Relaxed structures: Pnma IrSi(101) on C2/m CuAl(11-2)

2 cells of IrSi(101) on 1 of CuAl(11-2), with [010] along [1-10]; the film is strained by +2.4% and −3.0% in the plane and +0.8% along its normal. The learned potential PET-MAD placed the film on the substrate, for up to three pairs of terminations. DFT then relaxed up to 6 Å on each side of the interface, with the rest of the substrate held and the rest of the film rigid, and the same atoms of each slab alone.

The interface (25 Al, 25 Cu, 24 Ir and 24 Si atoms), relaxed in r2SCAN+rVV10:
98
Lattice="6.3022 0 0 0.0101 8.5358 0 0 0 38.4" pbc="T T F"
Cu 6.159 2.553 7.137
Cu 1.83 1.187 7.521
Al 1.92 3.657 7.676
Al 1.249 7.318 7.824
Al 3.72 8.312 7.881
Cu 3.179 5.827 7.966
Cu 3.994 2.217 8.231
Al 5.208 4.437 8.239
Al 6.101 0.803 8.788
Cu 5.325 6.84 8.816
Cu 1.034 5.375 9.301
Cu 3.105 4.062 9.882
Al 2.356 1.536 9.971
Al 3.083 6.561 10.299
Cu 4.448 0.136 10.446
Al 4.907 2.659 10.541
Cu 5.301 5.136 10.759
Al 0.378 7.273 10.849
Cu 0.333 1.229 11.322
Al 1.137 3.747 11.251
Cu 2.388 8.36 11.864
Al 3.638 4.455 12.416
Cu 4.421 6.973 12.389
Al 4.406 0.922 12.805
Cu 5.765 3.048 12.929
Al 6.196 5.558 13.092
Cu 0.324 8.068 13.255
Al 1.673 1.658 13.378
Cu 1.664 4.146 13.82
Al 2.454 6.659 13.815
Cu 3.688 2.774 14.357
Cu 5.728 1.331 14.861
Al 4.958 7.328 14.923
Al 5.673 3.858 15.333
Cu 0.781 5.946 15.505
Al 1.14 8.409 15.694
Cu 1.582 2.461 15.765
Al 2.983 4.553 15.99
Al 3.696 1.005 16.169
Cu 3.007 7.04 16.317
Cu 5.032 5.787 16.946
Al 6.238 1.627 17.367
Cu 0.68 4.284 17.377
Cu 2.065 0.199 17.917
Al 4.764 3.782 18.34
Cu 2.766 5.432 18.288
Al 2.233 2.859 18.444
Cu 4.182 1.412 18.505
Al 0.638 6.681 18.48
Al 4.229 7.434 18.726
Si 5.78 0.84 20.059
Si 2.502 0.86 20.1
Si 2.546 4.571 20.524
Si 5.779 4.612 20.592
Ir 2.516 7 20.602
Ir 4.174 2.819 20.713
Ir 5.802 7.011 20.739
Ir 0.968 2.667 20.75
Ir 2.631 0.755 22.447
Ir 1.038 5.05 22.424
Ir 4.118 5.059 22.423
Ir 5.699 0.781 22.467
Si 1.021 7.524 22.616
Si 4.157 7.477 22.577
Si 4.162 2.683 23.131
Si 1.004 2.671 23.156
Si 2.584 4.58 24.196
Si 5.73 4.599 24.165
Si 2.592 8.283 24.672
Si 5.731 8.288 24.663
Ir 2.593 2.209 24.868
Ir 5.722 2.223 24.877
Ir 1.012 6.476 24.852
Ir 4.156 6.469 24.856
Ir 1.003 0.217 26.562
Ir 4.154 0.217 26.562
Ir 2.581 4.498 26.595
Ir 5.732 4.498 26.595
Si 1.004 2.686 26.799
Si 4.155 2.686 26.799
Si 1.01 6.404 27.283
Si 4.162 6.404 27.283
Si 2.587 8.302 28.357
Si 5.738 8.302 28.357
Si 2.581 3.5 28.887
Si 5.732 3.5 28.887
Ir 1.008 1.622 28.961
Ir 4.159 1.622 28.961
Ir 2.589 5.96 29.03
Ir 5.74 5.96 29.03
Ir 1.007 3.98 30.622
Ir 4.158 3.98 30.622
Ir 2.588 8.299 30.759
Ir 5.739 8.299 30.759
Si 1.011 6.368 30.962
Si 4.162 6.368 30.962
Si 1.01 1.653 31.335
Si 4.162 1.653 31.335

The strained slab of Pnma IrSi(101) alone (24 Ir and 24 Si atoms), relaxed in r2SCAN+rVV10:
48
Lattice="6.3022 0 0 0.0101 8.5358 0 0 0 25.6" pbc="T T F"
Si 2.592 0.735 7.178
Si 5.743 0.735 7.179
Si 2.596 4.544 7.557
Si 5.747 4.544 7.558
Ir 1.019 2.634 7.751
Ir 4.17 2.634 7.751
Ir 2.599 6.957 7.913
Ir 5.75 6.957 7.913
Ir 1.022 4.964 9.481
Ir 4.172 4.964 9.481
Ir 2.592 0.79 9.567
Ir 5.743 0.79 9.568
Si 1.025 7.444 9.633
Si 4.176 7.444 9.633
Si 1.018 2.639 10.168
Si 4.169 2.639 10.168
Si 2.597 4.544 11.254
Si 5.748 4.544 11.254
Si 2.601 8.27 11.741
Si 5.752 8.27 11.741
Ir 1.025 6.445 11.904
Ir 4.176 6.445 11.904
Ir 2.594 2.206 11.972
Ir 5.745 2.206 11.971
Ir 1.017 0.196 13.635
Ir 4.168 0.196 13.635
Ir 2.596 4.476 13.668
Ir 5.747 4.476 13.668
Si 1.018 2.664 13.872
Si 4.17 2.664 13.872
Si 1.025 6.383 14.356
Si 4.176 6.383 14.356
Si 2.602 8.28 15.43
Si 5.753 8.28 15.43
Ir 1.023 1.601 16.034
Ir 4.174 1.601 16.034
Si 2.595 3.479 15.96
Si 5.747 3.479 15.96
Ir 2.603 5.939 16.103
Ir 5.754 5.939 16.103
Ir 1.022 3.959 17.695
Ir 4.173 3.959 17.695
Ir 2.602 8.277 17.832
Ir 5.753 8.277 17.832
Si 1.026 6.347 18.035
Si 4.177 6.347 18.035
Si 1.025 1.631 18.408
Si 4.176 1.631 18.408

The interface (25 Al, 25 Cu, 24 Ir and 24 Si atoms), relaxed in r2SCAN+rVV10:
98
Lattice="6.3022 0 0 0.0101 8.5358 0 0 0 38.4" pbc="T T F"
Cu 1.863 1.138 7.208
Al 1.257 7.365 7.543
Al 3.765 8.29 7.539
Al 1.709 3.488 7.587
Cu 3.208 5.741 7.644
Cu 3.946 2.247 7.919
Al 5.293 4.324 7.994
Al 6.083 1.038 8.339
Cu 5.335 6.806 8.482
Cu 1.04 5.389 8.954
Cu 3.118 4.082 9.589
Al 2.361 1.5 9.678
Al 3.103 6.582 9.947
Cu 4.489 0.141 10.085
Al 4.886 2.647 10.247
Cu 5.31 5.143 10.457
Al 0.384 7.286 10.506
Al 1.127 3.74 10.909
Cu 0.33 1.224 10.993
Cu 2.393 8.35 11.54
Al 3.638 4.455 12.09
Cu 4.432 6.975 12.061
Al 4.406 0.922 12.479
Cu 5.765 3.048 12.602
Al 6.196 5.558 12.765
Cu 0.324 8.068 12.928
Al 1.673 1.658 13.052
Al 2.45 6.661 13.441
Cu 1.668 4.144 13.468
Cu 3.69 2.747 14.025
Cu 5.721 1.344 14.565
Al 4.946 7.354 14.624
Al 5.702 3.838 14.968
Cu 0.77 5.983 15.102
Al 1.177 8.462 15.344
Cu 1.638 2.401 15.435
Al 3.001 4.523 15.631
Al 3.742 1.04 15.954
Cu 2.981 7.044 16.024
Cu 5.033 5.608 16.545
Cu 0.796 4.246 16.977
Al 6.219 1.875 17.082
Al 0.857 6.66 17.567
Cu 2.062 0.471 17.652
Cu 2.959 5.299 18.002
Al 4.319 7.412 18.087
Al 2.363 2.949 18.274
Cu 4.254 1.36 18.374
Al 5.046 3.963 18.558
Cu 6.301 0.082 18.739
Si 2.898 6.433 20.019
Si 6.253 6.465 20.041
Si 2.994 1.628 20.474
Si 6.185 1.653 20.509
Ir 2.993 4.04 20.579
Ir 4.502 8.297 20.594
Ir 6.183 4.077 20.744
Ir 1.56 8.274 20.764
Ir 4.577 2.097 22.349
Ir 1.488 2.145 22.367
Ir 3.108 6.365 22.401
Ir 6.136 6.425 22.416
Si 4.616 4.535 22.512
Si 1.492 4.612 22.542
Si 1.468 8.29 23.11
Si 4.615 8.296 23.059
Si 3.032 1.661 24.133
Si 6.191 1.672 24.103
Si 3.054 5.362 24.601
Si 6.193 5.371 24.602
Ir 4.625 3.538 24.792
Ir 1.47 3.563 24.796
Ir 3.061 7.829 24.821
Ir 6.18 7.843 24.829
Ir 3.04 1.581 26.538
Ir 6.191 1.581 26.538
Ir 1.471 5.836 26.504
Ir 4.622 5.836 26.504
Si 1.473 8.305 26.741
Si 4.624 8.305 26.741
Si 1.469 3.488 27.226
Si 4.62 3.488 27.226
Si 3.046 5.385 28.299
Si 6.197 5.385 28.299
Si 3.039 0.584 28.829
Si 6.191 0.584 28.829
Ir 1.477 7.241 28.903
Ir 4.628 7.241 28.903
Ir 3.047 3.043 28.973
Ir 6.198 3.043 28.973
Ir 1.466 1.063 30.564
Ir 4.617 1.063 30.564
Ir 3.046 5.382 30.702
Ir 6.197 5.382 30.702
Si 1.47 3.452 30.904
Si 4.621 3.452 30.904
Si 1.479 7.272 31.277
Si 4.63 7.272 31.277

The interface (25 Al, 25 Cu, 24 Ir and 24 Si atoms), relaxed in r2SCAN+rVV10:
98
Lattice="6.3022 0 0 0.0101 8.5358 0 0 0 38.4" pbc="T T F"
Al 3.729 8.333 7.24
Cu 3.199 5.82 7.353
Al 1.278 7.46 7.44
Al 1.531 3.224 7.647
Cu 3.858 2.219 7.746
Al 5.266 4.297 7.737
Al 6.042 1.057 8.047
Cu 5.325 6.798 8.212
Cu 1.033 5.372 8.704
Al 2.221 1.096 9.178
Cu 3.146 4.152 9.288
Al 3.09 6.616 9.679
Cu 4.483 0.145 9.821
Al 4.819 2.637 10.025
Cu 5.314 5.143 10.21
Al 0.372 7.294 10.245
Al 1.15 3.696 10.632
Cu 0.32 1.233 10.73
Cu 2.389 8.354 11.311
Al 3.626 4.461 11.843
Cu 4.427 6.976 11.8
Al 4.406 0.922 12.217
Cu 5.765 3.048 12.34
Al 6.196 5.558 12.503
Cu 0.324 8.068 12.666
Al 1.673 1.658 12.79
Cu 1.668 4.144 13.206
Al 2.45 6.661 13.179
Cu 3.694 2.77 13.772
Cu 5.738 1.357 14.282
Al 4.937 7.34 14.382
Al 5.696 3.852 14.726
Cu 0.785 5.968 14.839
Al 1.214 8.446 14.995
Cu 1.664 2.399 15.168
Al 2.987 4.531 15.452
Al 3.783 1.059 15.658
Cu 2.984 7.032 15.866
Cu 5.03 5.636 16.356
Cu 0.8 4.249 16.711
Al 6.205 1.836 16.754
Cu 2.04 0.553 17.187
Al 0.768 6.756 17.267
Cu 2.896 5.265 17.912
Al 4.527 7.505 17.886
Al 2.288 2.868 18.111
Cu 4.213 1.363 18.151
Al 5.046 3.828 18.205
Cu 0.101 0.378 18.64
Cu 2.36 7.497 18.951
Si 4.154 5.841 19.927
Si 0.976 5.905 19.979
Si 4.191 2.221 20.337
Si 0.931 2.137 20.427
Ir 2.496 3.99 20.508
Ir 4.307 8.255 20.485
Ir 5.765 4.117 20.604
Ir 0.942 8.3 20.874
Ir 2.667 1.719 22.262
Ir 5.656 1.738 22.308
Ir 4.11 5.97 22.318
Ir 1.042 5.92 22.388
Si 2.626 7.819 22.462
Si 5.7 7.757 22.531
Si 2.581 4.058 22.979
Si 5.741 4.084 23.054
Si 1.015 2.145 24.023
Si 4.149 2.186 24.088
Si 1.024 6.986 24.549
Si 4.154 6.99 24.558
Ir 2.59 0.289 24.728
Ir 5.72 0.269 24.73
Ir 1.038 4.504 24.782
Ir 4.137 4.54 24.766
Ir 2.588 6.526 26.448
Ir 5.74 6.526 26.448
Ir 1.01 2.245 26.481
Ir 4.161 2.245 26.481
Si 2.587 4.057 26.684
Si 5.738 4.057 26.684
Si 2.581 0.338 27.169
Si 5.732 0.338 27.169
Si 1.014 6.977 28.243
Si 4.165 6.977 28.243
Si 1.01 3.242 28.773
Si 4.161 3.242 28.773
Ir 2.583 5.12 28.847
Ir 5.734 5.12 28.847
Ir 1.002 0.782 28.916
Ir 4.154 0.782 28.916
Ir 2.584 2.763 30.507
Ir 5.735 2.763 30.507
Ir 1.014 6.98 30.645
Ir 4.165 6.98 30.645
Si 2.58 0.374 30.847
Si 5.731 0.374 30.847
Si 2.581 5.09 31.221
Si 5.732 5.09 31.221
